Relaxed crystal structures

CsSn (C2/c), relaxed in r2SCAN:
{"group": "C2/c", "cell": {"a": 15.487, "b": 7.893, "c": 14.314, "beta": 115.45}, "sites": [["Cs", "8f", 0.3595, 0.6678, 0.3528], ["Cs", "8f", 0.6439, 0.9185, 0.4647], ["Sn", "8f", 0.431, 0.1739, 0.2987], ["Sn", "8f", 0.5833, 0.4304, 0.3536]]}

Cs3LiSn4 (Cmcm), relaxed in r2SCAN:
{"group": "Cmcm", "cell": {"a": 12.59, "b": 13.744, "c": 8.477}, "sites": [["Li", "4a", 0, 0, 0], ["Cs", "8g", 0.2913, 0.3345, 0.25], ["Cs", "4c", 0, 0.5479, 0.25], ["Sn", "8g", 0.1209, 0.1027, 0.25], ["Sn", "8f", 0, 0.2519, 0.0778]]}

Cs3LiSn4 (Pmmn), no spin, relaxed in r2SCAN:
{"group": "Pmmn", "origin": 2, "cell": {"a": 7.573, "b": 13.735, "c": 6.907}, "sites": [["Li", "2a", 0.25, 0.25, 0.3086], ["Cs", "2b", 0.25, 0.75, 0.5541], ["Cs", "4e", 0.25, 0.5124, 0.1623], ["Sn", "4f", 0.4495, 0.25, 0.9521], ["Sn", "4e", 0.25, 0.3603, 0.6646]]}

CsSn (P42/nmc), no spin, relaxed in r2SCAN:
{"group": "P4_2/nmc", "origin": 2, "cell": {"a": 9.944, "c": 7.991}, "sites": [["Cs", "8g", 0.25, 0.0363, 0.1414], ["Sn", "8g", 0.25, 0.5986, 0.6247]]}

CsSn (P42/nmc), relaxed in r2SCAN:
{"group": "P4_2/nmc", "origin": 2, "cell": {"a": 9.944, "c": 7.991}, "sites": [["Cs", "8g", 0.25, 0.0363, 0.1414], ["Sn", "8g", 0.25, 0.5986, 0.6247]]}

TaRhSn (P-62c), relaxed in r2SCAN:
{"group": "P-62c", "cell": {"a": 7.185, "c": 7.047}, "sites": [["Ta", "6h", 0.6239, 0.035, 0.25], ["Sn", "6g", 0.2758, 0, 0], ["Rh", "2b", 0, 0, 0.25], ["Rh", "4f", "1/3", "2/3", 0.0554]]}
